Relaxed structures: P4/mbm V3B2(100) on Fm-3m SrO(100)

4 cells of V3B2(100) on 5 of SrO(100), with [012] along [01-3]; the film is strained by +1.0% and −4.1% in the plane and +0.9% along its normal. The learned potential PET-MAD placed the film on the substrate, for up to three pairs of terminations. DFT then relaxed up to 6 Å on each side of the interface, with the rest of the substrate held and the rest of the film rigid, and the same atoms of each slab alone.

The interface (32 B, 35 O, 35 Sr and 48 V atoms), relaxed in r2SCAN+rVV10:
150
Lattice="3.6408 7.2816 0 -7.2816 3.6408 0 0 0 43.2" pbc="T T F"
Sr 0 0 7.495
Sr -3.641 3.641 7.495
Sr 0 3.641 7.495
Sr -3.641 7.282 7.495
Sr 0 7.282 7.495
O -1.821 1.816 7.566
O -5.462 5.457 7.566
O -1.822 5.457 7.566
O 1.819 5.457 7.566
O -1.822 9.098 7.566
O -0.001 0.001 10.046
Sr -1.82 1.822 10.045
O -3.642 3.642 10.046
O -0.001 3.642 10.046
Sr -5.461 5.463 10.045
Sr -1.82 5.463 10.045
Sr 1.821 5.463 10.045
O -3.642 7.283 10.046
O -0.001 7.283 10.046
Sr -1.82 9.104 10.045
Sr 0 0 12.627
O -1.82 1.82 12.627
Sr -3.641 3.641 12.627
Sr 0 3.641 12.627
O -5.461 5.461 12.627
O -1.82 5.461 12.627
O 1.82 5.461 12.627
Sr -3.641 7.282 12.627
Sr 0 7.282 12.627
O -1.82 9.102 12.627
O 0 0 15.201
Sr -1.82 1.82 15.201
O -3.641 3.641 15.201
O 0 3.641 15.201
Sr -5.461 5.461 15.201
Sr -1.82 5.461 15.201
Sr 1.82 5.461 15.201
O -3.641 7.282 15.201
O 0 7.282 15.201
Sr -1.82 9.102 15.201
Sr 0 0 17.775
O -1.82 1.82 17.775
Sr -3.641 3.641 17.775
Sr 0 3.641 17.775
O -5.461 5.461 17.775
O -1.82 5.461 17.775
O 1.82 5.461 17.775
Sr -3.641 7.282 17.775
Sr 0 7.282 17.775
O -1.82 9.102 17.775
Sr -1.823 5.398 20.242
O -3.666 3.644 20.343
O -3.673 7.325 20.293
O 0.012 7.264 20.321
Sr -1.798 9.149 20.287
O -0.018 0.039 20.449
Sr -1.854 1.81 20.424
O 0.014 3.593 20.393
Sr -5.473 5.477 20.378
Sr 1.815 5.457 20.366
O -1.893 5.405 22.575
O -1.814 9.197 22.719
Sr -0.117 6.971 22.846
Sr -3.518 7.33 22.76
Sr 0.053 0.166 23.143
O -2.045 1.634 23.119
Sr -3.538 3.806 23.091
O 1.805 5.414 23.094
Sr -0.163 3.596 23.218
O -5.317 5.659 23.171
V -1.511 9.098 24.534
V 1.814 5.44 25.002
V -4.964 6.214 25.044
V 1.045 8.493 24.992
B -1.208 7.514 25.74
B -0.404 4.883 25.774
B 0.4 2.08 25.855
B -5.95 3.034 25.893
V -2.461 5.652 26.128
V -3.319 8.355 26.114
V 2.981 7.479 26.238
V -1.553 2.986 26.25
V 1.19 3.835 26.895
V -5.143 4.749 26.899
V 0.337 6.578 26.912
V -0.583 9.36 26.925
B -2.245 1.197 27.334
B 2.327 5.702 27.307
B -4.061 6.623 27.292
B -3.133 3.95 27.401
V -1.923 7.331 27.938
V -0.132 1.89 27.997
V -1.035 4.629 27.968
V -2.856 10.075 28
B -4.356 3.53 28.62
B 1.103 5.321 28.584
B -5.271 6.231 28.588
B 0.193 8.059 28.595
V -2.331 2.679 29.026
V -3.236 5.41 29.014
V 2.222 7.21 29.008
V -4.14 8.121 28.985
V 0.409 3.582 29.808
V -5.963 4.498 29.808
V -0.499 6.314 29.797
V -1.411 9.045 29.791
B -0.725 1.684 30.208
B -1.63 4.423 30.203
B -2.539 7.152 30.192
B -3.454 9.873 30.205
V -3.755 3.709 30.848
V 1.706 5.53 30.848
V -4.665 6.44 30.848
V 0.796 8.261 30.848
B 0.487 2.091 31.473
B -5.884 3.002 31.473
B -0.423 4.822 31.473
B -1.333 7.553 31.473
V -1.556 2.927 31.878
V -2.466 5.657 31.878
V 2.995 7.478 31.878
V -3.376 8.388 31.878
V 1.195 3.844 32.661
V -5.177 4.754 32.661
V 0.285 6.574 32.661
V -0.626 9.305 32.661
B -2.241 1.181 33.119
B -3.151 3.912 33.119
B 2.31 5.732 33.119
B -4.062 6.643 33.119
V -0.12 1.886 33.672
V -1.03 4.616 33.672
V -1.941 7.347 33.672
V -2.851 10.078 33.672
B -4.406 3.491 34.343
B 1.055 5.312 34.343
B -5.316 6.222 34.343
B 0.145 8.042 34.343
V -2.365 2.658 34.792
V -3.275 5.388 34.792
V 2.186 7.209 34.792
V -4.185 8.119 34.792
V 0.312 3.548 35.48
V -6.059 4.458 35.48
V -0.598 6.279 35.48
V -1.508 9.009 35.48
B -0.676 1.702 35.738
B -1.586 4.432 35.738
B -2.497 7.163 35.738
B -3.407 9.893 35.738

The strained slab of P4/mbm V3B2(100) alone (32 B and 48 V atoms), relaxed in r2SCAN+rVV10:
80
Lattice="3.6408 7.2816 0 -7.2816 3.6408 0 0 0 24" pbc="T T F"
V -3.895 3.67 6.702
V 1.566 5.49 6.702
V -4.805 6.4 6.702
V 0.656 8.22 6.702
B 0.472 2.095 7.372
B -5.9 3.005 7.372
B -0.439 4.826 7.372
B -1.349 7.556 7.372
V -1.552 2.938 7.671
V -2.462 5.668 7.671
V 3 7.489 7.671
V -3.372 8.399 7.671
V 1.189 3.851 8.465
V -5.182 4.761 8.465
V 0.279 6.582 8.465
V -0.631 9.312 8.465
B -2.253 1.187 8.851
B -3.163 3.917 8.851
B 2.298 5.738 8.851
B -4.073 6.648 8.851
V -0.162 1.884 9.519
V -1.072 4.615 9.519
V -1.983 7.345 9.519
V -2.893 10.076 9.519
B -4.387 3.509 10.154
B 1.074 5.33 10.154
B -5.298 6.24 10.154
B 0.164 8.06 10.154
V -2.356 2.67 10.537
V -3.266 5.4 10.537
V 2.196 7.221 10.537
V -4.176 8.131 10.537
V 0.379 3.581 11.34
V -5.993 4.491 11.34
V -0.532 6.312 11.34
V -1.442 9.042 11.34
B -0.752 1.687 11.743
B -1.662 4.418 11.743
B -2.572 7.148 11.743
B -3.482 9.879 11.743
V -3.781 3.711 12.389
V 1.68 5.531 12.389
V -4.691 6.441 12.389
V 0.77 8.262 12.389
B 0.461 2.092 13.014
B -5.91 3.003 13.014
B -0.449 4.823 13.014
B -1.359 7.554 13.014
V -1.582 2.928 13.419
V -2.492 5.659 13.419
V 2.969 7.479 13.419
V -3.402 8.389 13.419
V 1.169 3.845 14.202
V -5.202 4.755 14.202
V 0.259 6.575 14.202
V -0.651 9.306 14.202
B -2.267 1.183 14.66
B -3.177 3.913 14.66
B 2.284 5.734 14.66
B -4.088 6.644 14.66
V -0.146 1.887 15.214
V -1.056 4.617 15.214
V -1.967 7.348 15.214
V -2.877 10.079 15.214
B -4.432 3.493 15.885
B 1.029 5.313 15.885
B -5.342 6.223 15.885
B 0.119 8.044 15.885
V -2.391 2.659 16.333
V -3.301 5.39 16.333
V 2.16 7.21 16.333
V -4.211 8.12 16.333
V 0.286 3.549 17.021
V -6.085 4.46 17.021
V -0.624 6.28 17.021
V -1.534 9.011 17.021
B -0.702 1.703 17.279
B -1.612 4.433 17.279
B -2.523 7.164 17.279
B -3.433 9.895 17.279

The interface (32 B, 35 O, 35 Sr and 48 V atoms), relaxed in r2SCAN+rVV10:
150
Lattice="3.6408 7.2816 0 -7.2816 3.6408 0 0 0 43.2" pbc="T T F"
Sr 0 0 7.427
Sr -3.641 3.641 7.427
Sr 0 3.641 7.427
Sr -3.641 7.282 7.427
Sr 0 7.282 7.427
O -1.821 1.816 7.498
O -5.462 5.457 7.498
O -1.822 5.457 7.498
O 1.819 5.457 7.498
O -1.822 9.098 7.498
O -0.001 0.001 9.979
Sr -1.82 1.822 9.977
O -3.642 3.642 9.979
O -0.001 3.642 9.979
Sr -5.461 5.463 9.977
Sr -1.82 5.463 9.977
Sr 1.821 5.463 9.977
O -3.642 7.283 9.979
O -0.001 7.283 9.979
Sr -1.82 9.104 9.977
Sr 0 0 12.559
O -1.82 1.82 12.559
Sr -3.641 3.641 12.559
Sr 0 3.641 12.559
O -5.461 5.461 12.559
O -1.82 5.461 12.559
O 1.82 5.461 12.559
Sr -3.641 7.282 12.559
Sr 0 7.282 12.559
O -1.82 9.102 12.559
O 0 0 15.133
Sr -1.82 1.82 15.133
O -3.641 3.641 15.133
O 0 3.641 15.133
Sr -5.461 5.461 15.133
Sr -1.82 5.461 15.133
Sr 1.82 5.461 15.133
O -3.641 7.282 15.133
O 0 7.282 15.133
Sr -1.82 9.102 15.133
Sr 0 0 17.708
O -1.82 1.82 17.708
Sr -3.641 3.641 17.708
Sr 0 3.641 17.708
O -5.461 5.461 17.708
O -1.82 5.461 17.708
O 1.82 5.461 17.708
Sr -3.641 7.282 17.708
Sr 0 7.282 17.708
O -1.82 9.102 17.708
Sr -1.771 1.811 20.206
Sr 1.838 5.433 20.171
Sr -1.834 5.473 20.226
O 0.029 7.272 20.23
O -3.679 3.639 20.268
O 0.081 3.648 20.325
Sr -1.85 9.129 20.341
O -3.641 10.854 20.315
Sr -5.46 5.448 20.425
O -3.678 7.321 20.355
O -1.785 1.777 22.546
O -1.738 5.489 22.566
Sr 0.019 7.352 22.694
Sr -3.464 3.651 22.832
Sr -0.233 3.561 22.996
O -1.637 9.155 23.117
O -5.405 5.239 23.178
Sr 3.48 7.321 23.238
Sr -3.361 7.121 23.299
O 1.467 5.728 24.182
V -1.249 9.299 25.062
V -5.441 5.074 25.152
V 1.063 4.151 25.466
V 0.117 6.696 25.467
B -0.053 2.237 25.717
B -2.836 10.422 25.743
B -0.954 4.897 25.815
B -1.907 7.496 25.767
V -2.328 1.54 26.151
V -3.158 4.154 26.182
V 2.326 5.998 26.178
V -4.08 6.862 26.306
B -5.253 3.497 26.866
B -0.739 8.04 26.939
B 1.104 2.559 26.974
B 0.208 5.294 27.056
V -0.064 0.679 27.274
V -0.952 3.391 27.333
V -2.811 8.853 27.299
V -1.863 6.117 27.37
V -3.681 2.499 28.085
V -4.583 5.209 28.115
V 0.872 7.066 28.128
V 1.798 4.304 28.158
B -1.655 1.654 28.491
B -2.561 4.367 28.508
B 2.894 6.212 28.486
B -3.463 7.109 28.533
V -5.896 3.274 29.141
V 0.486 2.358 29.167
V -0.418 5.09 29.193
V -1.334 7.831 29.159
B -3.763 3.973 29.789
B 1.707 5.812 29.793
B -4.666 6.702 29.806
B 0.788 8.54 29.786
V -0.802 0.42 30.164
V -1.715 3.142 30.173
V -2.627 5.868 30.178
V -3.535 8.611 30.167
V -4.451 2.233 31.012
V 1.01 4.054 31.012
V -5.361 4.964 31.012
V 0.1 6.784 31.012
B -0.114 2.163 31.404
B -1.024 4.894 31.404
B -1.934 7.624 31.404
B -2.844 10.355 31.404
V -2.238 1.454 32.02
V -3.148 4.184 32.02
V 2.313 6.005 32.02
V -4.059 6.915 32.02
B 1.089 2.564 32.683
B -5.282 3.474 32.683
B 0.179 5.295 32.683
B -0.731 8.025 32.683
V -0.02 0.677 33.059
V -0.93 3.407 33.059
V -1.841 6.138 33.059
V -2.751 8.868 33.059
V -3.676 2.493 33.854
V 1.785 4.313 33.854
V -4.586 5.223 33.854
V 0.875 7.044 33.854
B -1.595 1.669 34.229
B -2.505 4.399 34.229
B 2.956 6.22 34.229
B -3.415 7.13 34.229
V 0.502 2.364 35.015
V -5.87 3.274 35.015
V -0.409 5.095 35.015
V -1.319 7.825 35.015
B -3.706 3.999 35.414
B 1.756 5.82 35.414
B -4.616 6.73 35.414
B 0.845 8.55 35.414
V -1.84 3.102 35.81
V -2.75 5.833 35.81
V 2.711 7.653 35.81
V -3.66 8.563 35.81

The strained slab of P4/mbm V3B2(100) alone (32 B and 48 V atoms), relaxed in r2SCAN+rVV10:
80
Lattice="3.6408 7.2816 0 -7.2816 3.6408 0 0 0 24" pbc="T T F"
V 0.94 4.012 6.773
V -5.431 4.922 6.773
V 0.03 6.743 6.773
V -0.88 9.473 6.773
B -0.03 2.172 7.155
B -0.94 4.902 7.155
B -1.85 7.633 7.155
B -2.76 10.364 7.155
V -2.234 1.437 7.581
V -3.144 4.168 7.581
V 2.317 5.988 7.581
V -4.054 6.898 7.581
B 1.146 2.563 8.37
B -5.226 3.474 8.37
B 0.235 5.294 8.37
B -0.675 8.025 8.37
V -0.044 0.65 8.703
V -0.954 3.381 8.703
V -1.864 6.111 8.703
V -2.774 8.842 8.703
V -3.657 2.48 9.524
V 1.804 4.3 9.524
V -4.567 5.21 9.524
V 0.894 7.031 9.524
B -1.637 1.636 9.897
B -2.547 4.367 9.897
B 2.914 6.187 9.897
B -3.457 7.097 9.897
V 0.497 2.347 10.556
V -5.875 3.257 10.556
V -0.413 5.078 10.556
V -1.324 7.808 10.556
B -3.744 3.968 11.189
B 1.718 5.788 11.189
B -4.654 6.698 11.189
B 0.808 8.519 11.189
V -0.79 0.401 11.565
V -1.7 3.132 11.565
V -2.61 5.862 11.565
V -3.521 8.593 11.565
V -4.438 2.219 12.409
V 1.024 4.04 12.409
V -5.348 4.95 12.409
V 0.113 6.77 12.409
B -0.1 2.149 12.8
B -1.011 4.879 12.8
B -1.921 7.61 12.8
B -2.831 10.341 12.8
V -2.225 1.44 13.416
V -3.135 4.17 13.416
V 2.326 5.991 13.416
V -4.045 6.901 13.416
B 1.103 2.55 14.08
B -5.269 3.46 14.08
B 0.192 5.281 14.08
B -0.718 8.011 14.08
V -0.007 0.662 14.456
V -0.917 3.393 14.456
V -1.827 6.124 14.456
V -2.737 8.854 14.456
V -3.662 2.479 15.25
V 1.799 4.299 15.25
V -4.572 5.209 15.25
V 0.889 7.03 15.25
B -1.581 1.654 15.625
B -2.491 4.385 15.625
B 2.97 6.205 15.625
B -3.401 7.115 15.625
V 0.515 2.35 16.411
V -5.856 3.26 16.411
V -0.395 5.08 16.411
V -1.305 7.811 16.411
B -3.692 3.985 16.811
B 1.769 5.806 16.811
B -4.602 6.716 16.811
B 0.859 8.536 16.811
V -1.826 3.088 17.206
V -2.736 5.819 17.206
V 2.725 7.639 17.206
V -3.647 8.549 17.206

The interface (32 B, 35 O, 35 Sr and 48 V atoms), relaxed in r2SCAN+rVV10:
150
Lattice="3.6408 7.2816 0 -7.2816 3.6408 0 0 0 43.2" pbc="T T F"
Sr 0 0 7.263
O -1.821 1.816 7.334
Sr -3.641 3.641 7.263
Sr 0 3.641 7.263
O -5.462 5.457 7.334
O -1.822 5.457 7.334
O 1.819 5.457 7.334
Sr -3.641 7.282 7.263
Sr 0 7.282 7.263
O -1.822 9.098 7.334
O -0.001 0.001 9.814
Sr -1.82 1.822 9.813
O -3.642 3.642 9.814
O -0.001 3.642 9.814
Sr -5.461 5.463 9.813
Sr -1.82 5.463 9.813
Sr 1.821 5.463 9.813
O -3.642 7.283 9.814
O -0.001 7.283 9.814
Sr -1.82 9.104 9.813
Sr 0 0 12.394
O -1.82 1.82 12.394
Sr -3.641 3.641 12.394
Sr 0 3.641 12.394
O -5.461 5.461 12.394
O -1.82 5.461 12.394
O 1.82 5.461 12.394
Sr -3.641 7.282 12.394
Sr 0 7.282 12.394
O -1.82 9.102 12.394
O 0 0 14.969
Sr -1.82 1.82 14.969
O -3.641 3.641 14.969
O 0 3.641 14.969
Sr -5.461 5.461 14.969
Sr -1.82 5.461 14.969
Sr 1.82 5.461 14.969
O -3.641 7.282 14.969
O 0 7.282 14.969
Sr -1.82 9.102 14.969
Sr 0 0 17.543
O -1.82 1.82 17.543
Sr -3.641 3.641 17.543
Sr 0 3.641 17.543
O -5.461 5.461 17.543
O -1.82 5.461 17.543
O 1.82 5.461 17.543
Sr -3.641 7.282 17.543
Sr 0 7.282 17.543
O -1.82 9.102 17.543
Sr -1.827 1.838 20.113
O -3.634 3.631 20.134
O -0.044 3.682 20.12
Sr -5.443 5.44 20.089
Sr 1.832 5.44 20.087
Sr -1.837 5.465 20.07
O -3.575 7.264 20.132
Sr -1.838 9.093 20.126
O -3.617 10.885 20.118
O -0.083 7.284 20.151
O -5.452 5.36 22.421
O 1.829 5.474 22.428
O -1.823 1.911 22.504
Sr -0.055 0.04 22.722
Sr 0.092 3.568 22.725
Sr 0.177 7.282 22.764
Sr -3.599 3.676 22.949
Sr -3.904 7.233 22.977
O -2.086 8.931 23.303
O -1.836 5.637 23.526
V -1.96 8.892 25.163
B 0.702 5.204 25.349
V -1.325 5.928 25.307
B -4.686 3.421 25.429
B -5.627 6.122 25.358
B -0.175 7.887 25.396
V -0.252 3.353 25.774
V -6.592 4.262 25.758
V -3.954 5.179 26.339
V -4.899 7.885 26.306
V -3.069 2.391 26.378
V 1.466 6.94 26.363
B -2.803 7.088 26.677
B -3.716 9.75 26.739
B -1.02 1.554 26.814
B -1.931 4.322 26.775
V -0.749 7.73 27.442
V 1.075 2.275 27.455
V -5.29 3.189 27.466
V 0.16 5.003 27.458
B -2.251 1.155 28.035
B -3.157 3.904 28.016
B 2.317 5.711 28.008
B -4.055 6.654 27.981
V -2.034 5.808 28.421
V -2.925 8.517 28.43
V -0.233 0.308 28.479
V -1.154 3.057 28.474
V -3.841 2.156 29.243
V 1.625 3.972 29.241
V -4.745 4.895 29.243
V 0.709 6.697 29.24
B -1.339 7.537 29.65
B 0.478 2.074 29.659
B -5.888 2.985 29.66
B -0.435 4.809 29.656
V -1.649 1.363 30.289
V -2.56 4.101 30.283
V 2.905 5.912 30.279
V -3.472 6.831 30.266
B -4.678 3.392 30.929
B 0.783 5.212 30.929
B -5.588 6.122 30.929
B -0.127 7.943 30.929
V -0.341 3.32 31.318
V -6.712 4.23 31.318
V -1.251 6.05 31.318
V -2.161 8.781 31.318
V -3.071 2.409 32.125
V -3.981 5.14 32.125
V 1.48 6.96 32.125
V -4.891 7.871 32.125
B -1.04 1.57 32.526
B -1.95 4.301 32.526
B -2.861 7.031 32.526
B -3.771 9.762 32.526
V 1.099 2.28 33.148
V -5.273 3.191 33.148
V 0.188 5.011 33.148
V -0.722 7.742 33.148
B -2.276 1.156 33.826
B -3.186 3.887 33.826
B 2.275 5.707 33.826
B -4.096 6.617 33.826
V -0.254 0.314 34.203
V -1.164 3.044 34.203
V -2.074 5.775 34.203
V -2.985 8.505 34.203
V -3.88 2.137 34.989
V 1.581 3.958 34.989
V -4.791 4.868 34.989
V 0.671 6.688 34.989
B 0.504 2.083 35.268
B -5.867 2.994 35.268
B -0.406 4.814 35.268
B -1.316 7.545 35.268
V -1.453 1.423 35.964
V -2.363 4.153 35.964
V -3.273 6.884 35.964
V -4.184 9.614 35.964

The strained slab of P4/mbm V3B2(100) alone (32 B and 48 V atoms), relaxed in r2SCAN+rVV10:
80
Lattice="3.6408 7.2816 0 -7.2816 3.6408 0 0 0 24" pbc="T T F"
B -4.706 3.375 6.665
B 0.755 5.195 6.665
B -5.616 6.106 6.665
B -0.155 7.926 6.665
V -0.238 3.347 6.971
V -6.609 4.258 6.971
V -1.148 6.078 6.971
V -2.058 8.809 6.971
V -3.052 2.409 7.645
V -3.962 5.14 7.645
V 1.499 6.96 7.645
V -4.872 7.871 7.645
B -1.011 1.573 8.089
B -1.921 4.303 8.089
B -2.832 7.034 8.089
B -3.742 9.764 8.089
V 1.07 2.266 8.757
V -5.302 3.176 8.757
V 0.16 4.997 8.757
V -0.751 7.727 8.757
B -2.256 1.158 9.326
B -3.166 3.888 9.326
B 2.295 5.709 9.326
B -4.076 6.619 9.326
V -0.242 0.312 9.782
V -1.152 3.043 9.782
V -2.062 5.773 9.782
V -2.972 8.504 9.782
V -3.855 2.141 10.553
V 1.606 3.962 10.553
V -4.766 4.872 10.553
V 0.696 6.692 10.553
B 0.469 2.066 10.972
B -5.902 2.976 10.972
B -0.441 4.796 10.972
B -1.351 7.527 10.972
V -1.662 1.356 11.597
V -2.572 4.086 11.597
V 2.889 5.907 11.597
V -3.482 6.817 11.597
B -4.691 3.38 12.244
B 0.77 5.201 12.244
B -5.602 6.111 12.244
B -0.14 7.931 12.244
V -0.355 3.308 12.633
V -6.726 4.218 12.633
V -1.265 6.039 12.633
V -2.175 8.769 12.633
V -3.084 2.398 13.44
V -3.995 5.129 13.44
V 1.466 6.949 13.44
V -4.905 7.859 13.44
B -1.054 1.559 13.841
B -1.964 4.289 13.841
B -2.874 7.02 13.841
B -3.784 9.75 13.841
V 1.085 2.269 14.464
V -5.286 3.179 14.464
V 0.175 5 14.464
V -0.735 7.73 14.464
B -2.29 1.145 15.142
B -3.2 3.876 15.142
B 2.261 5.696 15.142
B -4.11 6.606 15.142
V -0.268 0.302 15.518
V -1.178 3.033 15.518
V -2.088 5.763 15.518
V -2.998 8.494 15.518
V -3.894 2.126 16.305
V 1.567 3.946 16.305
V -4.804 4.856 16.305
V 0.657 6.677 16.305
B 0.49 2.072 16.583
B -5.881 2.982 16.583
B -0.42 4.803 16.583
B -1.33 7.533 16.583
V -1.467 1.411 17.279
V -2.377 4.142 17.279
V -3.287 6.872 17.279
V -4.197 9.603 17.279
